Relaxed structures from a DFT study of an O vacancy near the interface of amorphous HfO2 on amorphous InGa3Zn2O8

They can include metastable forms and reference structures, such as a clean host or a free molecule. Learned potentials proposed many of the starting structures, and made any amorphous part.

A reaction's end (Ga30H2Hf40In10O159Zn20, charge +2), relaxed in r2SCAN:
261
Lattice="11 0 0 0 11 0 0 0 25.96" pbc="T T T"
O 6.236 8.411 0.02
Ga 0.853 4.838 0.171
O 0.63 1.319 0.389
Ga 1.79 9.366 0.548
O 4.255 0.005 0.678
O 4.505 5.742 0.742
O 0.425 8.134 0.879
O 3.421 8.455 0.902
Zn 4.779 1.885 1.031
O 10.258 5.838 0.962
In 9.75 2.393 1.068
O 7.71 9.953 1.318
Zn 7.287 0.828 1.689
O 1.814 5.53 1.657
O 7.169 5.809 1.69
Zn 7.048 7.973 1.76
In 9.804 9.782 1.794
Zn 5.678 4.558 2.033
O 1.085 10.37 1.969
Ga 1.428 1.276 2.114
O 6.301 2.63 2.116
Ga 4.482 9.768 2.076
O 3.185 2.015 2.275
O 0.639 3.064 2.331
Ga 0.51 6.79 2.267
O 8.963 7.751 2.347
In 3.467 6.767 2.432
O 9.356 0.849 2.481
Ga 8.868 5.68 2.497
Zn 2.571 3.868 2.637
O 9.061 3.742 2.705
O 5.223 8.063 2.853
O 5.755 0.06 2.982
O 1.725 7.852 3.152
O 4.209 4.87 3.35
O 3.366 10.104 3.518
Zn 7.556 2.834 3.615
O 10.6 5.847 3.589
Ga 10.848 4.029 3.697
Zn 4.013 0.93 3.793
Ga 1.529 9.648 3.755
O 1.159 0.826 4.033
O 10.33 9.589 3.962
O 8.159 6.009 4.294
Ga 6.753 10.633 4.439
In 10.074 0.698 4.517
In 9.051 7.911 4.485
O 1.928 4.107 4.623
Ga 5.463 7.876 4.693
O 7.102 8.868 4.69
O 7.999 0.984 4.919
O 3.404 6.844 4.867
O 10.431 2.891 5.091
O 6.587 3.523 5.092
Ga 3.51 5.031 5.134
O 3.721 1.692 5.51
In 1.741 2.193 5.535
Ga 7.18 5.164 5.545
O 1.606 9.305 5.625
O 5.83 6.391 5.688
O 5.893 0.165 5.987
Ga 2.709 7.968 6.097
Zn 5.067 2.869 6.163
O 4.544 8.645 6.314
O 10.638 0.277 6.542
O 9.662 7.896 6.457
Zn 10.921 9.335 6.595
Ga 7.432 1.101 6.752
O 4.038 4.457 6.827
Ga 10.331 3.449 6.861
Ga 4.739 10.316 7.08
O 10.49 5.206 7.229
O 7.89 5.155 7.275
O 0.94 2.673 7.386
Zn 5.623 7.19 7.395
H 3.099 10.642 7.416
O 6.276 2.284 7.585
O 9.009 2.326 7.565
Ga 9.055 6.604 7.613
O 2.021 7.503 7.749
O 8.217 10.779 7.852
Ga 9.871 0.624 8.181
O 7.353 7.628 8.227
Zn 0.851 5.94 8.272
O 0.311 9.707 8.606
O 5.676 10.356 8.64
In 7.623 3.567 8.706
Ga 2.12 9.98 8.68
Ga 4.227 4.645 8.763
O 4.523 6.595 8.872
Ga 7.418 9.4 8.866
Zn 1.856 2.65 8.982
Zn 5.412 1.5 9.168
O 3.798 2.876 9.185
O 10.149 6.859 9.211
O 2.295 5.412 9.548
Ga 2.833 7.281 9.489
O 6.005 4.616 9.596
O 3.416 9.061 9.614
O 2.008 0.548 9.696
H 3.022 0.517 10.033
O 9.936 0.997 10.007
Ga 10.676 8.636 10.024
O 7.071 1.97 10.147
O 8.928 9.312 10.136
In 6.327 6.636 10.181
O 8.849 4.099 10.428
O 4.329 0.627 10.508
O 6.426 8.83 10.471
O 1.289 7.758 10.593
Ga 4.834 9.831 10.635
Ga 9.532 5.814 10.684
O 1.349 3.002 10.798
Zn 0.568 0.431 11.05
Ga 8.33 0.906 11.003
O 8.141 6.825 11.192
In 3.391 2.256 11.407
Ga 1.844 4.83 11.402
Zn 7.258 3.455 11.588
O 3.623 4.25 11.633
O 10.974 5.2 11.642
Ga 7.954 8.793 11.7
O 0.113 9.605 11.816
O 5.087 6.816 11.863
In 10.3 3.099 12.065
O 7.664 10.675 12.197
O 4.659 9.547 12.414
O 8.391 2.079 12.486
Ga 1.12 8.028 12.488
Ga 4.806 5.211 12.578
O 0.039 1.242 12.732
O 2.09 6.311 12.81
O 2.868 0.978 12.922
O 6.231 4.143 12.959
Zn 5.723 8.156 13.23
O 1.304 3.671 13.327
O 10.574 7.351 13.347
O 7.632 8.241 13.395
Zn 10.389 10.424 13.429
Zn 3.467 10.223 13.651
O 9.717 4.178 13.815
Hf 0.266 5.492 13.878
O 2.114 8.635 14.018
Hf 7.401 0.774 14.095
Hf 1.546 1.876 14.14
O 4.334 5.29 14.398
Zn 8.926 7.403 14.556
O 5.703 2.023 14.678
Hf 3.172 6.953 14.726
O 8.951 10.675 14.703
O 4.901 7.989 14.966
O 0.575 10.868 15.017
Hf 5.759 4.016 15.054
O 8.429 2.122 15.331
O 6.131 10.614 15.271
O 1.667 5.671 15.37
O 2.994 2.425 15.501
O 3.29 10.584 15.534
O 7.356 5.046 15.58
O 10.081 5.938 15.603
O 0.317 2.268 15.727
Hf 9.159 4.055 15.826
Hf 9.928 0.86 16.099
Hf 4.596 0.995 16.115
O 7.941 7.86 16.172
Hf 1.537 9.489 16.176
Hf 6.168 8.862 16.446
O 2.684 7.707 16.594
O 10.982 8.111 16.678
O 5.4 3.945 17.016
O 10.963 4.143 17.085
Hf 0.686 6.217 17.091
Hf 1.815 3.014 17.156
O 5.465 7.188 17.541
O 10.173 10.387 17.471
O 5.944 1.216 17.602
O 8.442 4.282 17.725
Hf 9.138 8.501 17.739
Hf 6.86 5.643 17.798
O 9.502 1.84 17.87
O 3.491 1.891 17.889
O 4.947 9.719 17.932
O 7.513 9.728 17.878
O 2.145 10.106 17.899
O 2.191 4.841 18.017
Hf 3.677 8.091 18.44
O 1.034 1.789 18.541
O 8.236 6.861 18.69
Hf 5.273 2.854 18.796
Hf 10.049 3.656 18.917
O 10.747 5.78 18.917
O 1.647 7.523 18.979
Hf 10.066 0.421 19.238
Hf 6.407 10.951 19.211
Hf 2.675 0.515 19.318
O 6.074 4.782 19.407
O 10.133 8.456 19.538
O 3.832 6.474 19.678
O 6.912 2.105 19.791
Hf 1.776 5.631 19.927
O 4.628 0.942 19.987
O 3.248 9.432 20.092
O 8.358 10.813 20.112
O 0.767 10.806 20.18
O 0.73 3.903 20.324
O 8.859 4.538 20.29
O 9.86 2.083 20.445
O 4.187 3.451 20.43
Hf 9.458 6.515 20.455
Hf 0.963 8.786 20.513
O 6.13 9.751 20.912
O 2.365 1.607 21.127
Hf 4.738 5.334 21.172
Hf 7.598 3.262 21.281
O 0.402 6.8 21.274
O 8.046 7.694 21.324
Hf 0.557 2.279 21.52
O 2.656 5.597 21.749
Hf 8.084 9.64 21.797
Hf 4.366 9.055 21.86
O 10.259 9.465 21.929
Hf 4.211 2.014 21.991
O 6.632 4.912 21.979
O 5.28 7.187 22.02
O 2.276 8.445 22.148
O 6.223 2.146 22.515
O 9.128 5.739 22.517
O 4.239 10.971 22.527
O 8.706 2.79 22.917
O 4.236 3.969 22.901
Hf 7.218 6.691 22.948
O 0.495 3.462 23.126
Hf 1.623 6.77 23.072
O 0.421 0.93 23.225
O 7.126 8.735 23.465
O 8.65 10.758 23.483
Hf 10.648 10.15 23.73
Hf 9.674 4.337 23.83
O 3.17 1.72 24.019
O 0.335 8.209 23.986
O 4.245 8.927 24.015
Hf 7.093 2.213 24.408
O 3.075 6.342 24.421
O 0.291 5.785 24.516
O 5.767 5.961 24.463
Hf 3.926 10.867 24.559
O 6.073 0.323 24.722
Hf 1.275 2.156 24.659
Hf 4.126 4.468 24.779
O 8.406 6.713 24.771
O 8.029 3.962 25.016
O 1.915 10.316 24.959
Hf 7.483 9.933 25.126
Hf 4.605 7.453 25.335
O 5.417 3.008 25.433
Hf 10.171 7.353 25.384
O 10.66 3.484 25.523
O 2.321 3.802 25.498
O 9.585 9.428 25.491
Zn 7.195 5.502 25.777
O 8.222 1.319 25.895

A reaction's end (Ga30H2Hf40In10O159Zn20, charge +2), relaxed in r2SCAN:
261
Lattice="11 0 0 0 11 0 0 0 25.96" pbc="T T T"
O 6.226 8.45 0.05
Ga 0.87 4.863 0.155
O 0.606 1.324 0.383
Ga 1.803 9.39 0.558
O 4.291 0.019 0.683
O 4.528 5.759 0.732
Zn 4.806 1.915 0.917
O 0.423 8.174 0.89
O 3.435 8.469 0.895
O 10.276 5.875 0.963
In 9.748 2.401 1.053
O 7.764 9.947 1.317
O 1.836 5.552 1.639
Zn 7.307 0.81 1.712
O 7.194 5.837 1.698
Zn 7.074 7.993 1.78
In 9.838 9.8 1.819
Zn 5.699 4.58 2.027
O 1.107 10.396 1.989
Ga 1.417 1.3 2.103
O 6.251 2.628 2.134
Ga 4.516 9.741 2.055
O 3.171 2.084 2.162
O 0.645 3.073 2.34
Ga 0.539 6.809 2.269
In 3.498 6.78 2.416
O 8.991 7.778 2.397
O 9.358 0.892 2.526
Ga 8.899 5.744 2.503
Zn 2.571 3.916 2.647
O 9.054 3.774 2.685
O 5.243 8.073 2.873
O 5.823 0.035 2.971
O 1.767 7.876 3.137
O 4.247 4.906 3.344
Zn 4.11 1.015 3.493
O 3.409 10.176 3.491
Zn 7.572 2.813 3.573
O 10.659 5.833 3.584
Ga 10.778 4.011 3.664
Ga 1.59 9.663 3.776
O 1.198 0.847 4.048
O 10.365 9.619 3.977
O 8.251 6.06 4.319
In 9.086 7.976 4.549
Ga 6.698 10.589 4.505
In 10.078 0.693 4.58
O 2.06 4.074 4.643
Ga 5.431 7.841 4.734
O 7.086 8.834 4.753
O 3.458 6.894 4.87
O 7.975 0.908 4.981
O 10.458 2.912 5.105
O 6.7 3.559 5.064
Ga 3.582 5.077 5.146
O 3.915 1.811 5.306
In 1.782 2.191 5.514
Ga 7.286 5.194 5.546
O 1.677 9.297 5.635
H 4.347 1.036 5.738
O 5.842 6.315 5.669
O 5.764 0.112 6.028
Zn 5.233 3.076 6.207
Ga 2.764 7.971 6.174
O 4.6 8.578 6.431
O 9.77 7.91 6.504
O 10.727 0.301 6.579
Zn 0.067 9.356 6.713
Ga 7.368 0.974 6.794
Ga 10.401 3.44 6.895
O 4.047 4.45 6.855
O 1.073 2.751 7.346
O 7.924 5.184 7.298
Ga 4.663 10.227 7.301
O 10.505 5.182 7.376
Zn 5.732 7.116 7.398
H 3.308 10.995 7.388
O 6.321 2.271 7.571
O 9.104 2.326 7.606
Ga 9.128 6.628 7.661
O 2.078 7.35 7.753
O 8.289 10.705 7.802
Ga 9.891 0.606 8.208
O 7.429 7.61 8.249
Zn 0.939 5.854 8.347
In 7.708 3.552 8.692
O 0.292 9.738 8.712
O 5.838 10.418 8.683
Ga 4.22 4.542 8.835
O 4.619 6.492 8.852
Ga 7.426 9.377 8.891
Zn 1.817 2.409 9.003
O 3.784 2.74 9.138
Zn 5.471 1.476 9.215
O 10.217 6.92 9.307
Ga 2.994 7.254 9.439
O 3.655 9.078 9.371
Ga 1.986 9.81 9.496
O 6.022 4.502 9.649
O 2.377 5.416 9.656
O 2.008 0.545 9.994
O 9.886 0.975 10.044
O 7.186 1.972 10.069
Ga 10.549 8.68 10.075
In 6.34 6.544 10.226
O 8.834 9.372 10.2
O 8.847 4.127 10.46
O 1.541 8.125 10.527
O 6.383 8.73 10.509
O 1.183 2.957 10.745
Ga 9.543 5.827 10.728
Ga 4.891 9.848 10.689
O 4.875 0.663 10.86
Ga 8.28 0.846 11.029
Zn 0.467 0.536 11.152
O 8.148 6.836 11.211
In 3.314 1.908 11.256
Ga 1.838 4.651 11.446
Zn 7.136 3.392 11.524
O 0.001 5.231 11.64
O 3.57 3.951 11.661
O 5.007 6.637 11.821
Ga 7.87 8.769 11.755
O 0.036 9.581 11.831
In 10.195 3.111 12.028
O 7.606 10.636 12.245
O 4.365 9.274 12.339
O 8.295 2.056 12.493
Ga 4.701 5.029 12.54
Ga 1.136 8.05 12.503
O 10.914 1.279 12.831
O 2.083 6.338 12.791
O 2.74 0.871 12.945
O 6.237 4.134 12.965
Zn 5.597 8.004 13.171
O 1.296 3.704 13.28
O 10.538 7.357 13.295
O 7.505 8.165 13.425
Zn 10.344 10.397 13.472
Zn 3.446 10.18 13.666
O 9.7 4.188 13.795
Hf 0.242 5.51 13.847
Hf 7.368 0.803 14.1
Hf 1.515 1.915 14.116
O 2.04 8.614 14.086
O 4.284 5.239 14.375
Zn 8.853 7.345 14.544
O 5.681 2.032 14.703
Hf 3.144 6.921 14.717
O 8.897 10.674 14.732
Hf 5.757 4.027 15.039
O 4.868 7.956 14.962
O 0.532 10.851 15.039
O 8.416 2.141 15.334
O 6.08 10.614 15.251
O 1.638 5.648 15.353
O 2.967 2.41 15.495
O 3.277 10.556 15.544
O 7.352 5.069 15.571
O 10.062 5.954 15.576
O 0.306 2.27 15.723
Hf 9.149 4.067 15.816
Hf 9.907 0.865 16.097
Hf 4.569 0.985 16.116
O 7.921 7.849 16.183
Hf 1.519 9.48 16.17
Hf 6.151 8.866 16.414
O 2.651 7.672 16.601
O 10.959 8.113 16.688
O 5.404 3.977 17.014
Hf 1.801 3.015 17.146
O 10.95 4.154 17.073
Hf 0.68 6.226 17.077
O 5.453 7.205 17.537
O 10.146 10.398 17.481
O 5.934 1.231 17.593
O 8.437 4.3 17.717
Hf 9.12 8.512 17.736
Hf 6.852 5.663 17.784
O 3.481 1.901 17.886
O 9.496 1.855 17.87
O 4.933 9.736 17.908
O 7.491 9.738 17.858
O 2.135 10.098 17.905
O 2.181 4.843 18.011
Hf 3.668 8.104 18.423
O 1.023 1.794 18.542
O 8.229 6.874 18.697
Hf 5.271 2.872 18.779
Hf 10.042 3.672 18.907
O 10.746 5.791 18.911
O 1.643 7.533 18.985
Hf 10.063 0.438 19.236
Hf 6.399 10.961 19.19
Hf 2.67 0.519 19.311
O 6.075 4.801 19.404
O 10.128 8.466 19.537
O 3.83 6.487 19.667
O 6.909 2.122 19.779
Hf 1.776 5.641 19.917
O 4.625 0.952 19.982
O 3.251 9.445 20.086
O 8.35 10.822 20.1
O 0.762 10.82 20.187
O 0.725 3.915 20.324
O 8.858 4.556 20.286
O 9.85 2.1 20.448
O 4.187 3.464 20.417
Hf 9.457 6.534 20.446
Hf 0.96 8.797 20.501
O 6.127 9.762 20.904
O 2.366 1.618 21.125
Hf 4.745 5.349 21.152
Hf 7.602 3.275 21.266
O 0.401 6.815 21.274
O 8.046 7.712 21.325
Hf 0.557 2.292 21.51
O 2.66 5.612 21.741
Hf 4.367 9.066 21.847
Hf 8.073 9.66 21.792
O 10.241 9.479 21.929
Hf 4.217 2.024 21.972
O 6.638 4.925 21.973
O 5.284 7.199 22.015
O 2.278 8.463 22.14
O 6.23 2.157 22.504
O 9.132 5.754 22.518
O 4.242 10.983 22.523
O 8.71 2.807 22.913
O 4.24 3.982 22.883
Hf 7.226 6.703 22.942
O 0.501 3.468 23.126
Hf 1.632 6.79 23.058
O 0.428 0.942 23.226
O 7.133 8.748 23.474
O 8.639 10.793 23.48
Hf 10.639 10.168 23.72
Hf 9.688 4.354 23.825
O 3.184 1.734 24.026
O 0.354 8.236 23.985
O 4.254 8.939 24.007
Hf 7.125 2.218 24.382
O 3.087 6.358 24.413
O 0.3 5.807 24.508
O 5.788 5.98 24.461
Hf 3.941 10.878 24.551
O 6.086 0.342 24.721
Hf 1.284 2.165 24.656
Hf 4.131 4.489 24.753
O 8.418 6.733 24.775
O 8.052 3.969 25.02
O 1.941 10.346 24.977
Hf 7.494 9.945 25.128
Hf 4.624 7.467 25.322
O 5.451 3.045 25.394
Hf 10.184 7.38 25.377
O 10.675 3.508 25.526
O 2.331 3.82 25.479
O 9.592 9.445 25.472
Zn 7.217 5.511 25.779
O 8.216 1.331 25.917

A reaction's end (Ga30H2Hf40In10O159Zn20, charge +2), relaxed in HSE06:
261
Lattice="11 0 0 0 11 0 0 0 25.96" pbc="T T T"
O 6.243 8.426 0.044
Ga 0.875 4.868 0.143
O 0.647 1.349 0.38
Ga 1.817 9.375 0.52
O 4.291 0.007 0.678
O 4.526 5.774 0.763
O 0.464 8.147 0.866
O 3.435 8.466 0.928
Zn 4.795 1.905 0.994
O 10.273 5.874 0.956
In 9.796 2.409 1.085
O 7.753 9.974 1.295
O 1.832 5.553 1.639
Zn 7.306 0.841 1.66
O 7.211 5.833 1.703
Zn 7.091 7.999 1.772
In 9.825 9.814 1.788
O 1.091 10.398 1.921
Zn 5.704 4.581 2.043
Ga 1.448 1.296 2.098
O 6.308 2.631 2.128
Ga 4.496 9.771 2.08
O 3.191 2.04 2.213
Ga 0.536 6.807 2.247
O 0.657 3.058 2.347
O 9.018 7.806 2.374
O 9.415 0.847 2.51
Ga 8.91 5.698 2.504
In 3.492 6.78 2.461
Zn 2.59 3.887 2.607
O 9.105 3.764 2.701
O 5.233 8.084 2.896
O 5.79 0.034 2.975
O 1.739 7.865 3.171
O 4.214 4.889 3.348
O 3.35 10.144 3.497
Zn 7.607 2.845 3.595
O 10.638 5.862 3.572
Zn 4.08 0.966 3.707
Ga 10.896 4.045 3.712
Ga 1.522 9.663 3.659
O 10.473 9.586 3.984
O 1.201 0.82 4.051
O 8.231 6.051 4.308
Ga 6.793 10.639 4.436
In 9.16 7.92 4.5
In 10.129 0.697 4.561
O 1.911 4.14 4.59
Ga 5.58 7.908 4.71
O 7.205 8.881 4.667
O 8.057 0.951 4.941
O 3.351 6.806 4.906
O 10.462 2.91 5.105
O 6.672 3.555 5.069
Ga 3.518 5.006 5.133
O 3.793 1.874 5.319
In 1.817 2.241 5.492
Ga 7.248 5.185 5.539
O 5.866 6.384 5.651
O 1.751 9.329 5.71
O 5.912 0.128 5.97
H 2.17 10.139 6.041
Zn 5.17 2.872 6.14
Ga 2.865 7.876 6.24
O 4.632 8.618 6.334
O 9.799 7.838 6.465
O 10.72 0.24 6.585
Ga 7.435 1.013 6.763
O 4.082 4.426 6.811
Zn 10.941 9.321 6.799
Ga 10.409 3.432 6.888
Ga 4.73 10.336 7.125
O 1.046 2.693 7.338
O 7.915 5.181 7.285
H 3.272 10.895 7.277
O 10.497 5.161 7.408
Zn 5.742 7.139 7.392
O 6.349 2.267 7.564
O 9.101 2.318 7.591
Ga 9.113 6.605 7.661
O 2.065 7.38 7.781
O 8.295 10.719 7.805
Ga 9.887 0.622 8.21
O 7.44 7.634 8.217
Zn 0.904 5.88 8.396
O 5.794 10.398 8.608
In 7.699 3.549 8.685
Ga 4.279 4.525 8.743
O 0.295 9.712 8.739
O 4.602 6.488 8.816
Ga 7.402 9.396 8.867
Zn 1.841 2.426 8.987
O 3.795 2.758 9.136
Zn 5.492 1.449 9.189
O 10.194 6.921 9.313
O 3.628 9.038 9.44
Ga 2.988 7.231 9.477
O 6.032 4.531 9.601
Ga 1.975 9.782 9.553
O 2.343 5.434 9.681
O 2.012 0.529 9.992
O 9.878 0.97 10.039
O 7.179 1.986 10.082
Ga 10.524 8.682 10.103
In 6.316 6.551 10.22
O 8.812 9.375 10.188
O 8.837 4.121 10.459
O 6.367 8.742 10.477
O 1.506 8.106 10.555
O 1.184 2.945 10.737
Ga 9.524 5.817 10.733
Ga 4.866 9.834 10.692
O 4.859 0.646 10.82
Ga 8.278 0.862 11.031
Zn 0.466 0.573 11.14
In 3.324 1.905 11.238
O 8.125 6.838 11.173
Ga 1.827 4.636 11.44
Zn 7.166 3.402 11.546
O 10.983 5.217 11.645
O 3.549 3.932 11.689
Ga 7.844 8.787 11.731
O 4.998 6.62 11.813
O 0.024 9.582 11.832
In 10.203 3.117 12.064
O 7.602 10.653 12.24
O 4.391 9.282 12.357
O 8.319 2.057 12.498
Ga 4.688 5.017 12.541
Ga 1.121 8.041 12.515
O 10.937 1.288 12.836
O 2.07 6.334 12.805
O 2.76 0.887 12.936
O 6.218 4.121 12.971
Zn 5.601 7.993 13.176
O 1.28 3.7 13.285
O 10.531 7.347 13.297
O 7.508 8.162 13.389
Zn 10.364 10.418 13.473
Zn 3.441 10.184 13.665
O 9.695 4.194 13.808
Hf 0.246 5.506 13.854
Hf 7.38 0.799 14.112
Hf 1.541 1.915 14.121
O 2.039 8.61 14.087
O 4.286 5.242 14.374
Zn 8.859 7.37 14.532
O 5.7 2.031 14.726
Hf 3.142 6.919 14.722
O 8.909 10.681 14.731
O 4.872 7.943 14.967
O 0.54 10.839 15.048
Hf 5.746 4.025 15.052
O 8.443 2.136 15.338
O 6.091 10.612 15.261
O 1.641 5.652 15.358
O 2.988 2.416 15.5
O 3.277 10.565 15.545
O 7.343 5.056 15.589
O 10.072 5.943 15.586
O 0.345 2.249 15.735
Hf 9.144 4.071 15.826
Hf 9.925 0.861 16.101
Hf 4.582 0.975 16.127
O 7.939 7.869 16.17
Hf 1.531 9.468 16.178
Hf 6.155 8.854 16.424
O 2.662 7.671 16.603
O 10.971 8.102 16.701
O 5.41 3.973 17.031
O 10.95 4.136 17.077
Hf 0.677 6.206 17.081
Hf 1.811 2.999 17.154
O 5.47 7.196 17.547
O 10.138 10.388 17.482
O 5.943 1.221 17.606
O 8.441 4.29 17.728
Hf 9.124 8.501 17.742
Hf 6.85 5.638 17.804
O 9.519 1.846 17.873
O 3.492 1.887 17.886
O 4.936 9.724 17.905
O 7.487 9.713 17.871
O 2.154 10.073 17.913
O 2.173 4.836 18.009
Hf 3.672 8.093 18.433
O 1.045 1.767 18.543
O 8.238 6.859 18.695
Hf 5.277 2.851 18.794
Hf 10.05 3.661 18.916
O 10.755 5.774 18.921
O 1.654 7.52 18.995
Hf 10.079 0.429 19.236
Hf 6.405 10.945 19.196
Hf 2.68 0.5 19.314
O 6.088 4.77 19.424
O 10.134 8.445 19.543
O 3.831 6.459 19.663
O 6.909 2.107 19.801
Hf 1.78 5.631 19.919
O 4.631 0.942 19.981
O 3.273 9.427 20.093
O 8.363 10.809 20.094
O 0.777 10.801 20.18
O 0.739 3.897 20.317
O 8.872 4.539 20.302
O 9.882 2.082 20.442
O 4.2 3.451 20.432
Hf 9.462 6.522 20.449
Hf 0.963 8.783 20.507
O 6.141 9.755 20.903
O 2.381 1.598 21.127
Hf 4.738 5.34 21.163
Hf 7.581 3.284 21.277
O 0.409 6.804 21.279
O 8.059 7.701 21.333
Hf 0.577 2.278 21.507
O 2.662 5.607 21.744
Hf 8.089 9.647 21.783
Hf 4.383 9.063 21.861
O 10.264 9.476 21.924
Hf 4.225 2.015 21.982
O 6.628 4.933 21.984
O 5.282 7.194 22.012
O 2.289 8.454 22.14
O 6.229 2.171 22.529
O 9.124 5.752 22.534
O 4.274 10.978 22.536
O 8.703 2.801 22.908
O 4.237 3.976 22.895
Hf 7.219 6.705 22.946
O 0.508 3.46 23.118
Hf 1.642 6.789 23.06
O 0.435 0.941 23.229
O 7.105 8.756 23.444
O 8.662 10.749 23.483
Hf 10.658 10.163 23.715
Hf 9.696 4.335 23.809
O 3.189 1.727 24.022
O 0.36 8.232 23.985
O 4.258 8.938 24.026
Hf 7.118 2.247 24.41
O 3.09 6.359 24.426
O 0.298 5.807 24.502
O 5.776 5.984 24.475
Hf 1.296 2.177 24.65
Hf 3.959 10.881 24.559
O 6.121 0.343 24.746
Hf 4.143 4.492 24.759
O 8.404 6.803 24.778
O 8.038 4.016 24.977
O 1.957 10.339 24.957
Hf 7.5 9.916 25.106
O 5.436 3.042 25.428
Hf 10.191 7.378 25.376
Hf 4.616 7.466 25.352
O 10.677 3.514 25.525
O 2.338 3.826 25.48
O 9.616 9.45 25.489
Zn 7.236 5.55 25.778
O 8.257 1.406 25.922
